Relaxed structures from a DFT study of O at the asymmetric 35.4° grain boundary (1 -4 1)/(-11 -4 5) (Σ27) in L12 Al3Sc

They can include metastable forms and reference structures, such as a clean host or a free molecule. Learned potentials proposed many of the starting structures, and made any amorphous part.

A form of the boundary (Al291O8Sc97), relaxed in r2SCAN:
396
Lattice="13.5538 0 0.0118 -6.1608 15.6828 -0.0081 1.1518 -3.8276 32.1849" pbc="T T T"
Al -3.08 7.841 0
Sc -1.806 10.444 -0.004
Al -0.575 13.059 0
Al -0.622 1.884 0.472
Al 0.612 4.5 0.484
Al 1.848 7.099 0.494
Al 3.088 9.721 0.466
Al 4.325 12.345 0.461
Al 5.547 14.96 0.471
Al 6.771 6.399 0.945
Al 4.312 1.16 0.966
Sc 5.539 3.782 0.961
Sc 8.014 8.996 0.96
Al -4.307 11.614 0.956
Sc -3.063 14.231 0.989
Al 9.237 0.446 1.434
Al 10.455 3.049 1.426
Al -1.848 5.673 1.445
Al 1.85 13.513 1.446
Al -0.616 8.262 1.477
Al 0.622 10.879 1.452
Sc 1.833 2.315 1.932
Sc 4.305 7.555 1.938
Al 5.557 10.158 1.919
Sc 6.778 12.785 1.929
Al -5.54 15.394 1.936
Al 3.076 4.924 1.98
Al 6.771 1.619 2.441
Al 7.981 4.226 2.428
Al 9.251 6.834 2.4
Al -3.053 9.448 2.412
Al -1.821 12.042 2.425
Al -0.605 14.703 2.445
Sc 11.691 0.871 2.875
Al -0.633 3.487 2.873
Sc 0.595 6.084 2.904
Al 1.847 8.691 2.899
Sc 3.098 11.324 2.851
Al 4.317 13.948 2.902
Al 3.076 0.155 3.406
Al 4.317 2.687 3.362
Al 5.582 5.408 3.358
Al 6.774 7.975 3.375
Al 8.005 10.613 3.354
Al -4.305 13.217 3.373
Al 9.216 2.073 3.822
Sc 10.453 4.664 3.803
Sc -0.59 9.829 3.899
Al 0.629 12.502 3.871
Sc 1.866 15.137 3.863
Al -1.823 7.254 4
Al 5.504 11.765 4.327
Al 6.763 14.398 4.317
Al 0.604 1.306 4.363
Al 1.734 3.879 4.355
Al 3.022 6.589 4.383
Al 4.328 9.123 4.36
Sc 9.261 8.449 4.742
Al -3.032 11.03 4.839
Sc -1.86 13.656 4.816
Al 5.57 0.598 4.891
Al 8.043 5.848 4.875
Sc 6.713 3.276 4.961
Al 11.716 2.517 5.19
Al 1.909 10.354 5.152
Al 3.093 12.984 5.272
Al 10.482 -0.051 5.362
Al 4.163 4.394 5.376
Al -0.687 5.141 5.416
Al 0.643 7.614 5.483
Al 6.758 9.568 5.704
Sc 7.965 12.253 5.706
Al -4.277 14.829 5.804
Sc 3.081 1.751 5.871
Sc 5.554 6.931 5.874
Al 7.953 1.093 6.249
Al 9.252 3.6 6.221
Al -0.581 11.454 6.213
Al 0.592 14.025 6.267
Al 10.438 6.161 6.351
Al 5.448 13.335 6.583
Sc 13.034 0.22 6.827
Al 3.123 8.019 6.791
Sc 4.219 10.691 6.812
Sc 2.014 5.274 6.866
Al 0.051 3.127 6.991
Sc -1.71 8.679 6.964
Al 9.258 10.21 7.023
Al 8.291 7.668 7.227
Al 4.432 -0.565 7.259
Al -3.166 12.787 7.425
Al 7.291 5.273 7.544
Al 1.233 9.783 7.522
Al 10.871 1.967 7.628
Al 1.974 12.313 7.689
Al 4.853 4.027 7.808
Sc 9.435 -0.726 7.986
O 7.797 0.691 8.021
Al 6.747 10.731 8.093
Al 2.231 2.673 8.334
Al 7.775 13.334 8.409
Sc -1.177 5.801 8.483
Al 1.106 7.39 8.483
O 13.57 -0.567 8.682
Sc 7.455 2.763 8.712
Al 9.943 4.338 8.71
Al -0.523 12.328 8.693
Al 4.684 1.467 8.909
Al 6.087 7.749 8.851
Al -2.586 10.636 9.007
Sc 2.078 -0.099 9.053
Al 3.73 6.332 9.083
Al 8.6 9.233 9.332
O 10.83 -1.098 9.474
Sc 4.993 12.557 9.508
Al 7.029 0.17 9.648
Al 1.21 4.8 9.59
Al -1.195 3.169 9.678
Al 2.592 10.853 9.727
O 8.326 -1.063 9.814
Sc -0.077 9.56 9.944
Al 9.923 1.896 10.039
Al -2.48 8.028 9.959
Al -1.423 14.477 10.026
Sc 8.6 6.517 10.091
Sc 12.368 0.202 10.232
Al 6.151 5.039 10.163
Al -3.731 12.869 10.246
Al 4.989 9.828 10.412
Sc 3.662 3.644 10.501
Al 7.442 11.477 10.548
Al 1.156 2.073 10.727
Al 2.462 8.354 10.745
Al 9.76 -0.978 10.975
Al -0.059 6.915 10.996
Sc 1.129 13.169 10.958
Al 11.064 5.378 11.074
Al 8.583 3.904 11.228
Al 6.139 2.355 11.303
Al -1.31 11.717 11.323
Al 3.631 0.905 11.523
Sc 4.942 7.221 11.64
Sc -3.728 10.24 11.595
Al 7.375 8.701 11.65
Al 1.193 -0.589 11.797
Al 2.448 5.78 11.92
Al 3.669 12.086 12.036
Al 6.177 13.541 12.001
Sc -0.016 4.299 12.12
Al 11.135 2.708 12.229
Al 1.205 10.554 12.262
Sc 8.581 1.259 12.4
Al -1.276 9.053 12.442
Al 6.111 -0.276 12.451
Al 9.83 7.547 12.568
Al 7.366 6.062 12.677
Sc -2.503 13.911 12.708
Al 4.915 4.592 12.848
Al -4.954 12.417 12.943
Al 2.433 3.066 13.032
Sc 6.126 10.882 13.039
Al 3.666 9.397 13.146
Al 11.1 0.051 13.247
Al -0.05 1.552 13.169
Sc 1.2 7.91 13.389
Al 8.558 -1.439 13.453
Al -1.269 6.416 13.551
Sc 9.834 4.897 13.662
Al -0.038 12.757 13.673
Al 7.367 3.41 13.801
Sc 4.911 1.911 13.949
Al -2.492 11.265 13.905
Al 2.435 0.423 14.14
Al 6.111 8.234 14.146
Al 8.581 9.737 14.052
Al 3.678 6.763 14.315
Sc 13.543 -1.101 14.362
Al 1.226 5.264 14.508
Al 4.9 13.076 14.467
Al -1.245 3.756 14.643
Sc 2.438 11.592 14.639
Al 9.834 2.243 14.772
Al -0.021 10.097 14.841
Al 7.36 0.737 14.944
Sc -2.493 8.596 15.004
Al 4.916 -0.751 15.115
Al 8.591 7.077 15.111
Sc 6.135 5.581 15.267
Al -3.711 13.437 15.31
Al 3.684 4.094 15.446
Al 7.355 11.909 15.47
Sc 1.225 2.603 15.605
Al 4.882 10.41 15.608
Al 12.303 1.082 15.729
Al 2.444 8.928 15.784
Sc 9.83 -0.425 15.879
Al -0.026 7.43 15.955
Al -2.49 5.925 16.092
Al 1.206 13.766 16.084
Al 8.599 4.42 16.229
Sc -1.257 12.274 16.304
Al 6.129 2.922 16.399
Al -3.73 10.767 16.454
Al 3.69 1.44 16.575
Sc 7.348 9.246 16.578
Al 1.218 -0.06 16.713
Al 4.888 7.756 16.738
Al 12.284 -1.588 16.873
Sc 2.437 6.269 16.916
Al -0.018 4.773 17.072
Al 3.657 12.6 17.069
Sc 11.066 3.254 17.18
Al 1.213 11.113 17.239
Al 8.594 1.753 17.342
Al -1.261 9.606 17.412
Sc 6.135 0.258 17.544
Al 9.818 8.093 17.54
Al 3.673 -1.227 17.716
Al 7.347 6.586 17.675
Sc -4.97 12.951 17.822
Al 4.894 5.087 17.869
Al 2.462 3.615 18.037
Al 6.138 11.427 18.044
Al -0.008 2.113 18.131
Sc 3.662 9.938 18.234
Al 11.065 0.585 18.278
Al 1.206 8.44 18.382
Al 8.611 -0.907 18.51
Sc -1.261 6.952 18.521
Al 9.841 5.433 18.632
Al 0.015 13.288 18.731
Sc 7.373 3.94 18.794
Al -2.527 11.798 18.937
Al 4.906 2.453 19.037
Al 8.623 10.297 19.014
Sc 2.447 0.968 19.144
Al 13.527 -0.568 19.24
Al 6.14 8.784 19.152
Al 3.658 7.257 19.336
Sc 11.076 -2.062 19.475
Al 1.207 5.787 19.507
Al -1.258 4.303 19.615
Al 9.849 2.797 19.741
Al 2.462 12.126 19.733
Sc -0.008 10.591 19.783
Al 7.368 1.295 19.922
Al -2.562 9.141 19.954
Al 4.904 -0.236 20.147
Sc 8.589 7.551 20.063
Al 2.396 -1.692 20.182
Al 6.125 6.07 20.263
Al 7.38 12.439 20.387
Al 1.198 3.148 20.533
Sc 3.63 4.629 20.543
Sc 12.301 1.61 20.589
Al 4.942 10.944 20.66
Al 9.883 0.133 20.861
Al 2.434 9.495 20.88
Al -0.01 7.946 20.956
Al -2.492 6.471 21.109
Sc 7.444 -1.32 21.226
Al 8.632 4.935 21.187
Al -1.187 12.827 21.209
Al 6.111 3.495 21.439
Al 7.417 9.776 21.456
Al 1.131 0.373 21.635
Sc 4.911 8.205 21.682
Al 3.584 2.021 21.771
Al 12.304 -1.019 21.937
Al 2.422 6.81 22.02
Sc -3.795 11.647 21.951
Sc -0.027 5.333 22.092
Al -1.35 9.953 22.144
Al 9.996 -2.628 22.157
Sc 8.65 2.29 22.24
Al 11.053 3.822 22.224
O 0.247 12.912 22.369
Al 5.981 0.997 22.456
Al 9.767 8.681 22.506
Al 1.544 11.68 22.536
Al 7.363 7.05 22.593
Sc 3.58 -0.707 22.675
O -2.257 12.948 22.709
Al -0.027 2.617 22.851
Al 4.843 5.518 23.1
Sc 6.495 11.948 23.131
Al 11.159 1.213 23.177
Al 2.486 4.1 23.332
Al 3.889 10.382 23.275
Al 9.096 -0.478 23.491
Al -1.37 7.512 23.473
Sc 1.117 9.087 23.471
O -4.997 12.417 23.501
Al 7.467 4.459 23.701
Sc 9.75 6.049 23.7
Al 0.798 -1.484 23.774
Al 6.342 9.177 23.849
Al 1.826 1.118 24.09
O 0.776 11.159 24.162
Sc -0.862 12.576 24.197
Al 3.72 7.823 24.375
Al 6.599 -0.463 24.494
Al 1.282 6.577 24.64
Al -2.298 9.882 24.556
Al 7.34 2.067 24.661
Al 11.739 -0.938 24.759
Al 4.141 12.415 24.924
Al 0.282 4.181 24.956
Al -0.686 1.64 25.16
Sc 10.283 3.171 25.219
Al 8.522 8.722 25.192
Sc 6.559 6.575 25.317
Sc 4.354 1.159 25.371
Al 5.45 3.831 25.392
Sc -4.461 11.63 25.356
Al 3.125 -1.485 25.6
Al -1.865 5.688 25.832
Al 7.981 -2.175 25.916
Al 0.62 10.757 25.935
Al 9.154 0.396 25.97
Al -0.679 8.25 25.963
Sc 3.019 4.918 26.309
Sc 5.492 10.099 26.313
Al 12.85 -2.98 26.38
Sc 0.608 -0.404 26.477
Al 1.815 2.282 26.48
Al 7.93 4.236 26.7
Al 9.26 6.709 26.768
Al 4.41 7.456 26.807
Al -1.909 11.901 26.821
Al 5.48 -1.135 26.911
Al 6.664 1.496 27.031
Al -3.143 9.333 26.993
Sc 1.86 8.574 27.223
Al 11.605 0.82 27.345
Al 0.53 6.001 27.308
Al 3.003 11.251 27.292
Sc 10.433 -1.806 27.367
Sc -0.688 3.401 27.442
Al 4.245 2.727 27.823
Al 5.551 5.261 27.8
Al 6.839 7.971 27.828
Al 7.969 10.544 27.82
Al 1.81 -2.549 27.867
Al 3.069 0.085 27.856
Al 10.396 4.595 28.183
Sc 6.707 -3.288 28.321
Al 7.944 -0.652 28.312
Sc 9.163 2.02 28.284
Sc -1.88 7.186 28.38
Al -0.643 9.776 28.361
Al 12.878 -1.367 28.81
Al 0.568 1.236 28.829
Al 1.799 3.875 28.808
Al 2.991 6.442 28.826
Al 4.255 9.163 28.821
Al 5.497 11.695 28.777
Al 4.256 -2.098 29.281
Sc 5.475 0.525 29.332
Al 6.726 3.159 29.284
Sc 7.978 5.766 29.279
Al 9.206 8.362 29.31
Sc -3.118 10.979 29.308
Al 9.178 -2.853 29.739
Al 1.802 10.231 29.742
Al 10.394 -0.192 29.758
Al 11.626 2.402 29.771
Al -0.679 5.016 29.783
Al 0.591 7.624 29.755
Al 14.113 -3.545 30.247
Sc 4.268 4.295 30.245
Al 5.497 6.925 30.203
Sc 1.795 -0.935 30.254
Al 3.016 1.691 30.264
Sc 6.74 9.534 30.252
Al 6.723 -1.663 30.738
Al 7.951 0.97 30.731
Al 9.189 3.588 30.707
Al 10.421 6.177 30.738
Al -0.664 11.403 30.75
Al -1.882 8.801 30.757
Sc 11.636 -2.382 31.194
Al 12.88 0.235 31.227
Sc 0.559 2.853 31.223
Al 1.802 5.451 31.239
Sc 3.034 8.068 31.222
Al 4.261 10.69 31.217
Al 3.026 -3.11 31.712
Al 4.248 -0.495 31.722
Al 5.485 2.129 31.717
Al 6.725 4.751 31.689
Al 7.961 7.35 31.7
Al 9.195 9.966 31.712
Sc 7.929 -3.828 32.185
Al 9.148 -1.209 32.183
Sc 10.379 1.406 32.188

A form of the boundary (Al291O8Sc97), relaxed in r2SCAN:
396
Lattice="13.5538 0 0.0041 -6.1608 15.6828 -0.0111 1.1172 -4.0535 32.1684" pbc="T T T"
Sc 6.777 0 0
Al 7.999 2.618 0.009
Sc 9.229 5.234 0.017
Al -3.08 7.841 0
Al -0.623 1.885 0.481
Al 0.609 4.497 0.489
Al 1.848 7.1 0.489
Al 3.091 9.724 0.468
Al 4.329 12.344 0.461
Al 5.55 14.959 0.475
Al 6.772 6.394 0.947
Al -4.305 11.615 0.937
Al 4.311 1.158 0.96
Sc 5.538 3.78 0.959
Sc 8.016 8.997 0.953
Sc -3.069 14.23 0.974
Al 9.242 0.455 1.441
Al 0.623 10.891 1.444
Al 1.855 13.516 1.436
Al 10.461 3.057 1.458
Al -1.852 5.67 1.467
Al -0.615 8.269 1.471
Sc 1.828 2.313 1.937
Sc 4.298 7.547 1.937
Al 5.554 10.159 1.916
Sc 6.787 12.787 1.925
Al -5.539 15.393 1.938
Al 3.073 4.92 1.967
Al 6.78 1.624 2.434
Al 9.253 6.833 2.411
Al -3.05 9.452 2.408
Al -1.827 12.047 2.41
Al -0.604 14.703 2.421
Al 7.989 4.215 2.452
Sc 11.697 0.866 2.884
Al -0.643 3.484 2.908
Sc 0.602 6.086 2.892
Al 1.847 8.694 2.889
Sc 3.093 11.326 2.856
Al 4.323 13.944 2.889
Al 8.01 10.615 3.338
Al 3.076 0.151 3.396
Al 4.328 2.679 3.353
Al 5.584 5.392 3.35
Al 6.761 7.973 3.356
Al -4.299 13.219 3.371
Sc 1.875 15.138 3.83
Al 9.221 2.065 3.888
Sc 10.458 4.699 3.882
Sc -0.58 9.853 3.876
Al 0.648 12.529 3.863
Al -1.802 7.277 4.048
Al 1.747 3.868 4.347
Al 5.501 11.763 4.324
Al 6.773 14.393 4.339
Al 0.595 1.294 4.387
Al 3.027 6.575 4.381
Al 4.311 9.119 4.356
Sc 9.235 8.453 4.729
Al 5.582 0.589 4.846
Al 7.992 5.852 4.845
Al -3.02 11.029 4.843
Sc -1.84 13.67 4.791
Sc 6.72 3.255 4.992
Al 1.894 10.351 5.171
Al 10.495 -0.108 5.338
Al 11.686 2.488 5.26
Al 3.097 12.979 5.265
Al 4.178 4.38 5.374
Al -0.635 5.09 5.375
Al 0.676 7.603 5.453
Al 6.723 9.58 5.656
Sc 7.984 12.223 5.698
Sc 5.533 6.925 5.846
Al -4.276 14.808 5.82
Sc 3.097 1.735 5.85
Al -0.52 11.542 6.169
Al 7.996 1.029 6.301
Al 9.243 3.646 6.27
Al 0.647 14.166 6.326
Al 10.285 6.274 6.442
Al 5.479 13.283 6.598
Al 0.21 3.03 6.838
Al 3.139 7.973 6.819
Sc 4.191 10.666 6.825
Sc 13.011 0.22 6.892
Sc 2.029 5.23 6.859
Sc -1.596 8.785 6.91
Al 9.252 10.15 7.025
Al 4.411 -0.62 7.217
Al 8.068 7.668 7.18
Al -3.129 12.711 7.416
Al 10.516 1.713 7.55
Al 7.242 5.207 7.521
Al 1.22 9.702 7.539
Al 1.888 12.222 7.609
Al 4.821 3.906 7.797
O -2.335 7.141 7.826
Sc 9.403 -0.962 7.881
Al 6.738 10.691 8.074
Al 2.257 2.555 8.33
Sc -1.113 5.582 8.375
Al 7.787 13.252 8.407
Al 1.137 7.297 8.509
O 13.564 -0.663 8.705
Sc 7.448 2.695 8.699
Al -0.526 12.112 8.728
Al 9.949 4.152 8.775
Al 4.796 1.325 8.91
Al 5.997 7.652 8.88
Al -2.607 10.513 9.023
Sc 2.109 -0.208 9.054
Al 3.695 6.198 9.123
Al 8.541 9.114 9.316
O 10.795 -1.174 9.498
Al -1.215 2.912 9.527
Sc 4.987 12.49 9.514
Al 1.233 4.662 9.584
O 8.269 -1.22 9.702
Al -2.509 7.838 9.695
Al 2.567 10.782 9.693
Al 7.118 0.15 9.886
Al 9.791 1.683 10.009
Sc -0.088 9.447 9.98
Al -1.414 14.339 9.994
Sc 8.53 6.394 10.088
Al 6.115 4.94 10.155
Sc 12.361 0.059 10.285
Al -3.74 12.758 10.252
Al 4.955 9.745 10.418
Sc 3.671 3.498 10.496
Al 7.426 11.364 10.546
Al 1.152 1.941 10.708
Al 2.453 8.266 10.741
Al 9.669 -1.061 10.938
Al -0.124 6.786 10.935
Sc 1.092 13.064 10.949
Al 11.038 5.276 11.032
Al 8.57 3.779 11.227
Al -1.338 11.583 11.334
Al 6.123 2.316 11.379
Al 3.638 0.773 11.516
Sc 4.915 7.117 11.643
Al 7.353 8.586 11.647
Sc -3.752 10.1 11.579
Al 1.194 -0.719 11.795
Al 2.429 5.655 11.894
Al 3.638 11.981 12.025
Al 6.154 13.418 12.012
Sc -0.053 4.16 12.073
Al 11.096 2.573 12.16
Al 1.192 10.444 12.259
Sc 8.549 1.147 12.432
Al -1.308 8.93 12.443
Al 6.09 -0.388 12.457
Al 9.8 7.417 12.551
Al 7.333 5.937 12.675
Sc -2.515 13.79 12.703
Al 4.886 4.479 12.855
Al -4.974 12.299 12.936
Al 2.404 2.939 13.017
Sc 6.103 10.765 13.036
Al -0.079 1.426 13.145
Al 3.642 9.284 13.139
Al 11.068 -0.074 13.244
Al 8.538 -1.562 13.447
Sc 1.168 7.784 13.354
Al -1.298 6.287 13.525
Sc 9.813 4.775 13.643
Al -0.056 12.642 13.668
Al 7.339 3.303 13.822
Al -2.522 11.141 13.9
Sc 4.883 1.792 13.96
Al 8.556 9.615 14.046
Al 2.41 0.303 14.13
Al 6.089 8.116 14.144
Al 3.65 6.647 14.303
Sc 13.517 -1.219 14.355
Al 1.193 5.138 14.476
Al 4.874 12.961 14.465
Al -1.275 3.633 14.617
Sc 2.414 11.473 14.629
Al 9.811 2.128 14.774
Al -0.048 9.971 14.822
Al 7.328 0.614 14.951
Sc -2.523 8.468 14.995
Al 4.886 -0.873 15.116
Al 8.568 6.956 15.105
Sc 6.109 5.469 15.273
Al -3.736 13.314 15.302
Al 3.657 3.973 15.436
Al 7.332 11.79 15.463
Sc 1.195 2.483 15.589
Al 4.858 10.287 15.598
Al 12.273 0.963 15.716
Al 2.416 8.804 15.763
Sc 9.8 -0.542 15.872
Al -0.053 7.303 15.936
Al -2.517 5.805 16.083
Al 1.18 13.647 16.072
Al 8.573 4.308 16.23
Sc -1.28 12.152 16.293
Al 6.104 2.806 16.403
Al -3.754 10.647 16.45
Al 3.662 1.323 16.568
Sc 7.325 9.127 16.576
Al 1.188 -0.18 16.703
Al 4.863 7.637 16.73
Al 12.256 -1.703 16.864
Sc 2.411 6.141 16.892
Al 3.634 12.483 17.049
Al -0.048 4.654 17.06
Sc 11.043 3.142 17.17
Al 1.192 10.996 17.215
Al 8.568 1.639 17.344
Al -1.291 9.482 17.392
Sc 6.106 0.137 17.537
Al 9.795 7.977 17.549
Al 3.646 -1.351 17.701
Al 7.327 6.473 17.69
Sc -4.997 12.829 17.811
Al 4.87 4.963 17.863
Al 2.431 3.494 18.022
Al 6.11 11.308 18.036
Al -0.036 1.995 18.12
Sc 3.637 9.818 18.205
Al 11.042 0.469 18.265
Al 1.181 8.308 18.343
Al 8.576 -1.032 18.498
Sc -1.293 6.836 18.523
Al 9.818 5.323 18.641
Al -0.018 13.172 18.719
Sc 7.352 3.826 18.812
Al -2.548 11.685 18.922
Al 4.878 2.327 19.026
Al 8.599 10.185 19.02
Sc 2.417 0.845 19.13
Al 6.116 8.671 19.149
Al 13.494 -0.689 19.229
Al 3.634 7.132 19.311
Sc 11.035 -2.179 19.463
Al 1.187 5.674 19.491
Al -1.28 4.194 19.614
Al 9.828 2.681 19.723
Sc -0.029 10.463 19.734
Al 2.429 11.998 19.709
Al 7.328 1.167 19.907
Al -2.576 9.037 20.006
Al 4.882 -0.371 20.141
Sc 8.573 7.45 20.093
Al 2.366 -1.808 20.154
Al 6.091 5.955 20.271
Al 7.326 12.33 20.371
Al 1.167 3.024 20.519
Sc 3.605 4.493 20.522
Sc 12.272 1.511 20.587
Al 4.882 10.837 20.65
Al 9.858 0.027 20.832
Al 2.397 9.294 20.786
Al -0.05 7.831 20.939
Al -2.518 6.335 21.134
Sc 7.428 -1.454 21.217
Al 8.643 4.824 21.231
Al -1.15 12.671 21.227
Al 6.067 3.344 21.424
Al 7.368 9.67 21.458
Al 1.093 0.247 21.619
Al 3.565 1.865 21.747
Sc 4.849 8.113 21.669
Al 12.26 -1.148 21.914
Sc -3.841 11.551 21.88
Al 2.405 6.67 22.01
Sc -0.01 5.217 22.078
Al 9.934 -2.729 22.172
Sc 8.608 2.164 22.186
Al -1.271 9.927 22.157
Al 1.402 11.461 22.28
Al 5.953 0.828 22.473
Al 11.029 3.772 22.471
O 0.251 12.83 22.464
Al 7.286 6.949 22.582
Al 9.735 8.699 22.639
Sc 3.533 -0.88 22.652
O -2.275 12.784 22.668
Al -0.021 2.496 22.85
Al 4.825 5.412 23.043
Al 11.127 1.097 23.142
Sc 6.411 11.818 23.111
Al 2.523 3.958 23.286
Al 3.723 10.285 23.256
Al 9.046 -0.501 23.438
Al -1.43 7.459 23.391
Sc 1.072 8.915 23.467
O -5.044 12.273 23.461
Al 7.382 4.313 23.657
Al 0.733 -1.642 23.758
Sc 9.633 6.029 23.791
Al 6.262 9.055 23.835
Al 1.781 0.919 24.092
O 10.855 4.469 24.339
Sc -0.883 12.572 24.285
Al 3.699 7.704 24.369
Al 6.632 -0.612 24.556
Al 7.3 1.909 24.627
Al 1.278 6.403 24.645
Al -1.996 9.897 24.616
Al 11.649 -1.101 24.749
Al 4.109 12.23 24.949
Al 0.451 3.942 24.986
Al -0.733 1.46 25.14
Sc 4.328 0.944 25.341
Sc 10.116 2.825 25.256
Al 5.381 3.637 25.347
Sc 6.49 6.381 25.307
Al 8.31 8.58 25.328
Sc -4.491 11.39 25.274
Al 3.041 -1.672 25.567
Al -1.765 5.336 25.724
Al 7.873 -2.556 25.84
Al -0.723 7.964 25.896
Al 0.524 10.581 25.864
Al 9.04 0.068 25.996
Al 12.796 -3.198 26.346
Sc 2.987 4.685 26.319
Sc 5.423 9.875 26.315
Sc 0.536 -0.613 26.467
Al 1.797 2.031 26.51
Al 7.844 4.007 26.713
Al 9.155 6.52 26.791
Al 4.341 7.231 26.792
Al -1.975 11.718 26.828
Al 5.422 -1.369 26.901
Al -3.166 9.123 26.905
Al 6.626 1.259 26.995
Sc 1.8 8.356 27.174
Al 11.539 0.581 27.322
Al 0.528 5.758 27.321
Al 2.938 11.021 27.319
Sc 10.36 -2.059 27.375
Sc -0.715 3.158 27.436
Al 1.747 -2.782 27.826
Al 3.018 -0.153 27.841
Al 4.209 2.492 27.81
Al 5.493 5.036 27.785
Al 6.773 7.742 27.818
Al 7.925 10.316 27.778
Al 10.322 4.333 28.118
Sc 6.645 -3.528 28.336
Al 7.872 -0.918 28.303
Sc 9.1 1.757 28.29
Sc -1.939 6.911 28.284
Al -0.701 9.546 28.278
Al 12.819 -1.608 28.795
Al 0.51 0.995 28.827
Al 1.759 3.638 28.81
Al 2.936 6.218 28.815
Al 4.192 8.931 28.813
Al 5.444 11.46 28.769
Al 4.197 -2.334 29.277
Sc 5.427 0.284 29.31
Al 6.673 2.916 29.277
Sc 7.918 5.524 29.274
Al 9.163 8.126 29.258
Sc -3.177 10.745 29.282
Al 9.123 -3.092 29.745
Al 0.531 7.395 29.714
Al 1.74 9.986 29.732
Al 10.347 -0.437 29.756
Al 11.57 2.158 29.758
Al -0.733 4.777 29.754
Al 14.059 -3.783 30.227
Sc 1.733 -1.177 30.241
Al 2.966 1.451 30.25
Sc 4.222 4.063 30.229
Al 5.447 6.691 30.199
Sc 6.691 9.297 30.229
Al 6.665 -1.905 30.73
Al 7.897 0.719 30.722
Al 9.135 3.342 30.694
Al 10.372 5.94 30.699
Al -1.941 8.553 30.708
Al -0.722 11.155 30.725
Sc 11.588 -2.62 31.192
Al 12.824 -0.004 31.229
Sc 0.504 2.613 31.212
Al 1.748 5.216 31.219
Sc 2.982 7.83 31.206
Al 4.209 10.452 31.206
Al 2.969 -3.349 31.691
Al 4.191 -0.734 31.704
Al 5.429 1.886 31.698
Al 6.671 4.511 31.677
Al 7.911 7.114 31.676
Al 9.143 9.725 31.685
Sc -0.71 6.377 32.148
Al 0.521 8.992 32.157

The guest in the perfect crystal (Al108OSc36), relaxed in r2SCAN:
145
Lattice="14.7345 0 0 -5.6671 13.6011 0 4.5337 6.8005 12.2598" pbc="T T T"
Sc 11.364 2.35 0.024
Sc 7.942 4.537 0
Al 10.779 5.123 0.007
Sc -1.123 5.677 0
Sc 4.543 6.798 0
Al 7.383 7.352 0.006
Sc 10.208 7.934 0.002
Sc 6.86 10.138 0.023
Al 9.659 10.764 0.001
Sc -2.26 11.335 -0.001
Al 0.544 11.899 0.002
Sc 3.335 12.455 0.05
Al 6.298 13.051 0.118
Al 1.144 1.703 2.041
Al 3.973 2.269 2.042
Al 6.803 2.837 2.048
Al 12.477 3.99 2.049
Al 0.577 4.54 2.04
Al 3.408 5.101 2.044
Al 6.24 5.666 2.046
Al 9.077 6.232 2.049
Al 11.91 6.812 2.044
Al 0.008 7.372 2.04
Al 2.84 7.934 2.046
Al 11.343 9.636 2.046
Al -0.568 10.196 2.045
Al 5.123 11.33 2.036
Al -3.958 12.473 2.043
Al -1.137 13.042 2.044
Al 4.553 14.181 2.035
Al 13.055 1.16 2.055
Al 9.637 3.416 2.052
Al 5.677 8.488 2.053
Al 8.516 9.053 2.055
Al 2.258 10.756 2.063
Al 7.96 11.886 2.056
Al 1.686 13.612 2.064
Sc 11.34 2.272 4.084
Al 14.177 2.838 4.087
Sc 2.274 3.401 4.083
Al 5.104 3.969 4.087
Sc 7.932 4.533 4.09
Al 10.767 5.106 4.079
Sc 13.605 5.671 4.083
Al 1.706 6.237 4.08
Sc 4.538 6.802 4.089
Al 7.372 7.365 4.092
Sc 10.204 7.937 4.088
Al 13.038 8.506 4.083
Sc 1.139 9.07 4.085
Al 3.971 9.632 4.09
Sc 6.806 10.198 4.091
Al 9.641 10.768 4.091
Sc -2.262 11.341 4.088
Al 0.57 11.904 4.097
Sc 3.406 12.47 4.08
Al 6.24 13.035 4.08
Sc 9.077 13.602 4.088
Al -2.828 14.17 4.085
Sc 0.001 14.738 4.09
Al 2.834 15.307 4.09
Al 9.634 3.404 6.127
Al 12.461 3.967 6.111
Al 15.311 4.534 6.11
Al 3.399 5.103 6.128
Al 6.231 5.664 6.133
Al 9.065 6.236 6.128
Al 11.891 6.802 6.111
Al 14.743 7.375 6.11
Al 2.835 7.935 6.13
Al 5.667 8.5 6.135
Al 8.503 9.068 6.131
Al 11.335 9.64 6.127
Al -0.559 10.209 6.128
Al 2.275 10.77 6.13
Al 5.106 11.337 6.128
Al 7.938 11.903 6.131
Al 10.771 12.468 6.13
Al -1.127 13.037 6.129
Al 1.705 13.603 6.129
Al 4.539 14.17 6.124
Al 7.369 14.731 6.125
Al 10.205 15.302 6.127
Al -1.693 15.872 6.129
Al 1.138 16.436 6.131
Sc 13.572 5.664 8.09
Al 16.43 6.235 8.144
Al 13.027 8.509 8.145
Al 8.496 16.426 8.144
Sc 7.936 4.536 8.174
Al 10.759 5.101 8.161
Sc 4.529 6.799 8.18
Al 7.366 7.369 8.177
Sc 10.2 7.936 8.169
Sc 1.138 9.066 8.178
Al 3.971 9.639 8.177
Sc 6.806 10.201 8.173
Al 9.638 10.77 8.174
Sc 12.472 11.339 8.168
Al 0.575 11.906 8.169
Sc 3.41 12.476 8.168
Al 6.24 13.037 8.173
Sc 9.073 13.599 8.169
Al 11.907 14.167 8.171
Sc 0.008 14.736 8.17
Al 2.837 15.303 8.17
Sc 5.669 15.871 8.166
Sc 11.336 17.006 8.177
Al -0.563 17.567 8.178
Al 6.238 5.667 10.218
Al 9.067 6.235 10.214
Al 11.915 6.802 10.198
Al 14.668 7.468 10.175
Al 2.85 7.965 10.222
Al 5.67 8.506 10.218
Al 8.507 9.068 10.216
Al 11.344 9.633 10.214
Al 14.178 10.233 10.217
Al 2.286 10.787 10.209
Al 5.11 11.342 10.214
Al 7.94 11.904 10.215
Al 10.772 12.462 10.215
Al 13.607 13.04 10.214
Al 1.711 13.607 10.214
Al 4.543 14.176 10.214
Al 7.377 14.742 10.214
Al 10.221 15.277 10.218
Al 13.055 15.859 10.211
Al 1.145 16.433 10.216
Al 3.968 17.004 10.214
Al 6.814 17.575 10.197
Al 9.607 18.017 10.173
Al 12.494 18.682 10.223
O 9.57 19.594 11.087
Sc 4.533 6.802 12.258
Al 7.373 7.371 12.255
Sc 10.211 7.933 12.258
Al 13.056 8.512 12.255
Al 3.99 9.651 12.258
Sc 6.813 10.207 12.258
Al 9.645 10.766 12.258
Al 6.244 13.042 12.258
Al 2.843 15.305 12.258
Sc 5.678 15.877 12.259
Al 8.526 16.433 12.254
